Relaxed surfaces of Y2Ge2O7 (Fd-3m)

Miller indices refer to the conventional cell with roughly a = 9.9 Å. A slab's termination, or an adsorbate's site, needn't be the most stable one. Unless it was free, the lattice is the bulk crystal's, which may come from another functional.

A (211) slab (24 Ge, 84 O and 24 Y atoms), relaxed in r2SCAN+rVV10:
132
Lattice="6.9953 0 0 0 17.1348 0 0 0 27.4162" pbc="T T F"
O 0.045 9.72 7.105
O 3.121 5.789 7.56
O 0.529 6.577 7.678
Y 6.785 0.237 7.788
O 0.402 2.241 7.919
Ge 6.907 8.205 7.894
O 5.539 15.505 7.951
O 5.229 12.406 8.132
O 5.262 7.789 8.321
O 1.502 16.35 8.439
Y 5.065 5.571 8.475
O 1.78 12.195 8.465
Ge 1.827 5.7 8.711
Y 6.966 11.085 8.818
Ge 5.336 14.01 8.792
Y 1.766 14.255 8.894
O 5.214 3.269 9.121
O 0.414 4.682 9.363
Ge 0.052 2.879 9.55
O 0.361 8.862 9.54
O 3.168 9.116 9.56
Y 3.393 11.294 9.63
O 3.136 4.602 9.731
O 3.841 14.014 9.77
O 6.621 0.867 9.897
O 3.953 1.008 9.941
O 6.766 13.872 9.853
Ge 3.649 2.869 9.955
O 1.845 2.349 10.261
O 1.858 6.699 10.261
O 5.38 10.724 10.436
Y 1.899 0.047 10.48
Y 5.136 8.518 10.505
O 5.277 6.298 10.576
Ge 1.828 8.604 10.71
Ge 5.297 0.109 10.887
O 1.717 10.461 11.065
O 1.825 14.753 11.082
O 3.917 16.149 11.434
O 6.736 3.224 11.461
O 6.66 16.108 11.476
O 3.901 3.241 11.688
Y 0.065 5.777 11.696
Ge 0.067 14.26 11.725
Ge 3.571 14.268 11.692
Y 3.562 5.749 11.767
O 3.221 12.431 11.755
O 0.469 8.058 11.928
O 3.214 8.082 11.92
O 0.414 12.494 12.022
O 5.298 13.851 12.245
O 5.342 1.002 12.432
Y 5.426 11.36 12.539
O 1.821 0.681 12.61
Ge 1.815 11.415 12.644
Y 1.76 2.866 12.704
Ge 5.362 2.906 12.782
O 1.789 5.009 12.79
O 5.335 8.995 13.036
O 5.401 4.726 13.116
O 3.235 10.44 13.439
O 0.43 10.428 13.487
O 3.257 14.717 13.48
O 0.435 14.771 13.466
Y 3.575 0.061 13.749
Ge 0.087 8.548 13.701
Ge 3.584 8.587 13.715
Y 0.077 17.074 13.667
O 6.754 2.418 13.936
O 3.928 6.707 13.929
O 3.933 2.364 13.95
O 6.732 6.695 13.977
O 1.904 12.409 14.3
O 1.838 8.14 14.38
O 5.287 12.126 14.626
Ge 1.864 14.229 14.634
Y 5.258 14.268 14.712
Ge 5.313 5.72 14.772
O 5.319 16.454 14.806
Y 1.928 5.775 14.877
O 1.845 16.133 14.984
O 1.801 3.284 15.171
O 3.911 4.64 15.394
O 3.967 9.076 15.488
O 6.712 9.053 15.496
Y 0.064 11.386 15.649
Ge 0.073 2.867 15.724
Ge 3.565 2.875 15.691
O 6.719 4.704 15.661
Y 3.563 11.358 15.72
O 0.403 13.894 15.728
O 3.163 1.027 15.94
O 0.42 0.986 15.982
O 3.238 13.911 15.955
O 5.322 2.382 16.334
O 5.215 6.674 16.351
Ge 1.799 17.025 16.529
Ge 5.325 8.531 16.706
O 1.78 10.837 16.84
Y 1.639 8.617 16.911
Y 5.397 17.088 16.936
O 1.882 6.411 16.98
O 5.356 10.435 17.155
O 5.343 14.786 17.155
Ge 0.151 14.266 17.461
O 0.456 16.126 17.475
O 3.123 16.268 17.519
O 0.343 3.121 17.647
O 3.268 3.263 17.563
O 6.634 12.533 17.685
Y 6.891 5.841 17.787
O 6.666 8.019 17.856
O 3.858 8.273 17.876
Ge 3.55 14.256 17.867
O 3.912 12.453 18.053
O 1.717 13.866 18.295
Y 5.264 2.879 18.522
Ge 1.838 3.125 18.625
Y 3.468 6.05 18.598
Ge 5.325 11.434 18.705
Y 1.568 11.564 18.941
O 4.999 0.785 18.977
O 5.278 4.94 18.951
O 1.764 9.346 19.095
O 1.731 4.729 19.285
O 2.041 1.629 19.465
Ge 3.41 8.93 19.523
O 3.9 14.894 19.497
Y 3.287 16.898 19.628
O 4.027 10.558 19.738
O 6.618 11.346 19.856
O 3.543 7.415 20.311

A (331) slab (20 Ge, 70 O and 20 Y atoms), relaxed in r2SCAN+rVV10 with the first 44 atoms held:
110
Lattice="6.9953 0 0 3.4976 15.2458 0 0 0 26.5209" pbc="T T F"
O 5.246 5.551 11.275
Ge 3.498 4.814 11.448
Ge 6.995 4.814 11.448
Ge 5.246 12.437 11.448
Y 8.744 12.437 11.448
O 1.749 4.078 11.622
O 3.837 11.312 12.062
O 6.656 11.312 12.062
O 5.246 1.671 12.189
O 1.749 1.204 12.299
O 3.158 6.341 12.536
O 7.335 6.341 12.536
Y 0 0 12.583
Y 3.498 0 12.583
Ge 1.749 7.623 12.583
Y 5.246 7.623 12.583
O 3.158 8.904 12.63
O 7.335 8.904 12.63
O 8.744 14.042 12.867
O 5.246 13.575 12.977
O 3.837 3.934 13.104
O 6.656 3.934 13.104
O 8.744 11.168 13.544
Y 1.749 2.808 13.718
Ge 5.246 2.808 13.718
Ge 3.498 10.431 13.718
Ge 6.995 10.431 13.718
O 5.246 9.695 13.891
O 3.837 1.683 14.332
O 6.656 1.683 14.332
O 1.749 7.288 14.459
O 5.246 6.82 14.569
O 3.837 11.958 14.806
O 6.656 11.958 14.806
Y 3.498 5.617 14.853
Y 6.995 5.617 14.853
Ge 5.246 13.24 14.853
Y 8.744 13.24 14.853
O 3.837 14.521 14.899
O 6.656 14.521 14.899
O 1.749 4.413 15.136
O 5.246 3.946 15.246
O 3.158 9.551 15.373
O 7.335 9.551 15.373
O 5.246 5.251 7.639
O 1.749 5.572 7.724
O 3.784 10.732 7.884
O 6.709 10.732 7.884
Y 8.744 11.901 7.935
O 3.849 13.178 8.038
O 6.644 13.178 8.038
O 1.749 2.812 8.218
Y 3.501 4.089 8.175
Y 6.992 4.089 8.175
Ge 5.246 11.777 8.172
O 5.246 2.496 8.422
O 3.224 7.891 8.637
O 7.269 7.891 8.637
Ge 1.749 6.832 9.082
Y 5.246 6.823 9.068
O 8.744 13.829 9.247
O 5.246 15.183 9.171
Ge 3.585 14.417 9.317
Ge 6.908 14.417 9.317
O 3.165 5.662 9.835
O 7.328 5.662 9.835
O 8.744 10.975 9.853
O 5.246 11.392 9.944
Y 3.469 9.585 10.052
Y 7.024 9.585 10.052
O 3.857 0.723 10.202
O 6.636 0.723 10.202
Y 1.749 2.016 10.172
Ge 5.246 2.06 10.19
O 3.809 3.263 10.415
O 6.684 3.263 10.415
O 5.246 8.479 10.58
O 8.744 7.979 10.715
O 3.81 13.558 10.899
O 6.683 13.558 10.899
O 1.749 1.575 15.845
Y 5.246 8.615 15.906
Ge 3.486 0.754 16.008
Ge 7.007 0.754 16.008
Ge 8.744 8.576 16.009
O 5.246 0.085 16.205
O 3.253 7.306 16.645
O 7.24 7.306 16.645
O 5.246 12.82 16.646
Ge 5.246 3.464 16.939
O 8.744 12.545 16.898
O 3.845 2.345 17.085
O 6.648 2.345 17.085
Y 1.749 3.377 17.137
Y 3.505 11.238 17.222
Y 6.987 11.238 17.222
O 3.819 4.748 17.319
O 6.674 4.748 17.319
O 8.744 9.673 17.499
O 5.246 10.017 17.482
O 3.887 15.146 17.616
O 6.606 15.146 17.616
Ge 3.521 6.346 18.124
Ge 6.972 6.346 18.124
Ge 5.246 13.877 18.091
Y 8.744 14.161 18.225
O 1.749 5.927 18.666
O 5.246 6.754 18.688
O 3.773 12.974 18.8
O 6.72 12.974 18.8

A (211) slab (36 Ge, 126 O and 36 Y atoms), relaxed in r2SCAN+rVV10 with the first 70 atoms held:
198
Lattice="6.9953 0 0 0 17.1348 0 0 0 33.4742" pbc="T T F"
Y 0 0 13.708
Y 3.498 0 13.708
Ge 0 8.567 13.708
Ge 3.498 8.567 13.708
O 3.837 2.419 13.904
O 6.656 2.419 13.904
O 3.837 6.703 13.904
O 6.656 6.703 13.904
O 1.749 8.131 14.326
O 1.749 12.414 14.326
Y 1.749 5.712 14.718
Ge 5.246 5.712 14.718
O 5.246 12.137 14.718
Ge 1.749 14.279 14.718
Y 5.246 14.279 14.718
O 5.246 16.421 14.718
O 1.749 3.293 15.11
O 1.749 16.144 15.11
O 3.837 4.721 15.531
O 6.656 4.721 15.531
O 3.837 9.004 15.531
O 6.656 9.004 15.531
Ge 0 2.856 15.727
Ge 3.498 2.856 15.727
Y 0 11.423 15.727
Y 3.498 11.423 15.727
O 0.339 0.991 15.923
O 3.158 0.991 15.923
O 0.339 13.842 15.923
O 3.158 13.842 15.923
O 5.246 2.419 16.345
O 5.246 6.703 16.345
Ge 1.749 0 16.737
Y 5.246 0 16.737
O 1.749 6.426 16.737
Y 1.749 8.567 16.737
Ge 5.246 8.567 16.737
O 1.749 10.709 16.737
O 5.246 10.432 17.129
O 5.246 14.716 17.129
O 0.339 3.293 17.551
O 3.158 3.293 17.551
O 0.339 16.144 17.551
O 3.158 16.144 17.551
Y 0 5.712 17.747
Y 3.498 5.712 17.747
Ge 0 14.279 17.747
Ge 3.498 14.279 17.747
O 3.837 8.131 17.943
O 6.656 8.131 17.943
O 3.837 12.414 17.943
O 6.656 12.414 17.943
O 1.749 0.991 18.365
O 1.749 13.842 18.365
O 5.246 0.714 18.756
Ge 1.749 2.856 18.756
Y 5.246 2.856 18.756
O 5.246 4.998 18.756
Y 1.749 11.423 18.756
Ge 5.246 11.423 18.756
O 1.749 4.721 19.148
O 1.749 9.004 19.148
O 3.837 10.432 19.57
O 6.656 10.432 19.57
O 3.837 14.716 19.57
O 6.656 14.716 19.57
Y 0 0 19.766
Y 3.498 0 19.766
Ge 0 8.567 19.766
Ge 3.498 8.567 19.766
O 6.949 9.75 7.098
O 3.031 5.825 7.523
O 0.433 6.598 7.66
Y 6.682 0.227 7.794
O 0.314 2.229 7.908
Ge 6.82 8.232 7.88
O 5.412 15.521 8.007
O 5.135 12.421 8.147
O 5.174 7.815 8.305
Y 4.978 5.589 8.427
O 1.4 16.331 8.437
O 1.689 12.197 8.49
Ge 1.742 5.717 8.678
Y 6.867 11.103 8.826
Ge 5.236 14.014 8.833
Y 1.671 14.25 8.932
O 5.129 3.271 9.079
O 0.331 4.69 9.329
Ge 6.961 2.884 9.531
O 0.275 8.886 9.529
O 3.079 9.143 9.565
O 3.055 4.606 9.676
Y 3.3 11.319 9.677
O 3.743 13.982 9.815
O 6.542 0.857 9.899
O 3.876 0.999 9.926
Ge 3.567 2.866 9.917
O 6.67 13.87 9.885
O 1.766 2.347 10.232
O 1.77 6.713 10.232
Y 1.815 0.048 10.468
O 5.189 6.312 10.526
Y 5.051 8.538 10.493
O 5.292 10.741 10.473
Ge 1.737 8.625 10.712
Ge 5.218 0.098 10.884
O 1.636 10.471 11.105
O 1.729 14.75 11.122
O 6.644 3.233 11.427
O 3.833 16.14 11.431
O 6.577 16.102 11.499
O 3.824 3.251 11.64
Y 6.975 5.782 11.614
Y 3.484 5.744 11.704
Ge 3.472 14.266 11.738
O 3.132 12.433 11.812
Ge 6.974 14.268 11.769
O 0.372 8.082 11.909
O 3.135 8.083 11.906
O 0.317 12.5 12.049
O 5.207 13.85 12.288
O 5.247 1.001 12.42
O 1.745 0.665 12.594
Y 5.341 11.367 12.585
Y 1.699 2.842 12.689
O 1.701 4.987 12.675
Ge 1.719 11.426 12.691
Ge 5.27 2.904 12.756
O 5.28 4.733 13.083
O 5.242 9.005 13.069
O 0.332 10.429 13.528
O 3.153 10.439 13.479
O 3.15 14.74 13.511
O 0.323 14.77 13.544
O 0.323 2.364 19.931
O 0.332 6.706 19.946
O 3.15 2.395 19.964
O 3.153 6.695 19.995
O 5.242 8.13 20.405
O 5.28 12.401 20.391
Ge 5.27 14.231 20.718
Ge 1.719 5.709 20.783
O 1.701 12.148 20.8
Y 1.699 14.293 20.786
Y 5.341 5.768 20.889
O 1.745 16.47 20.881
O 5.247 16.134 21.054
O 5.207 3.284 21.186
O 0.317 4.635 21.425
O 0.372 9.053 21.565
O 3.135 9.052 21.568
Ge 3.472 2.869 21.736
Ge 6.974 2.867 21.706
O 3.132 4.702 21.662
Y 3.484 11.39 21.77
O 3.824 13.884 21.834
Y 6.975 11.352 21.86
O 3.833 0.995 22.044
O 6.577 1.033 21.975
O 6.644 13.902 22.048
O 1.729 2.385 22.352
O 1.636 6.663 22.37
Ge 5.218 17.037 22.59
Ge 1.737 8.51 22.762
O 5.189 10.823 22.948
O 5.292 6.394 23.002
Y 5.051 8.597 22.981
Y 1.815 17.086 23.006
O 1.77 10.422 23.243
O 1.766 14.787 23.242
O 3.876 16.136 23.548
O 6.67 3.265 23.589
Ge 3.567 14.269 23.557
O 6.542 16.278 23.575
O 3.743 3.153 23.66
Y 3.3 5.816 23.798
O 3.055 12.529 23.798
O 3.079 7.992 23.909
O 0.275 8.249 23.945
Ge 6.961 14.251 23.943
O 0.331 12.445 24.146
O 5.129 13.863 24.395
Y 1.671 2.885 24.542
Ge 5.236 3.121 24.641
Y 6.867 6.031 24.648
Ge 1.742 11.418 24.796
O 1.4 0.804 25.037
O 1.689 4.938 24.984
Y 4.978 11.545 25.047
O 5.174 9.319 25.169
O 5.135 4.714 25.327
O 5.412 1.613 25.467
Ge 6.82 8.903 25.594
O 0.314 14.906 25.566
Y 6.682 16.908 25.68
O 0.433 10.537 25.814
O 3.031 11.31 25.951
O 6.949 7.385 26.376
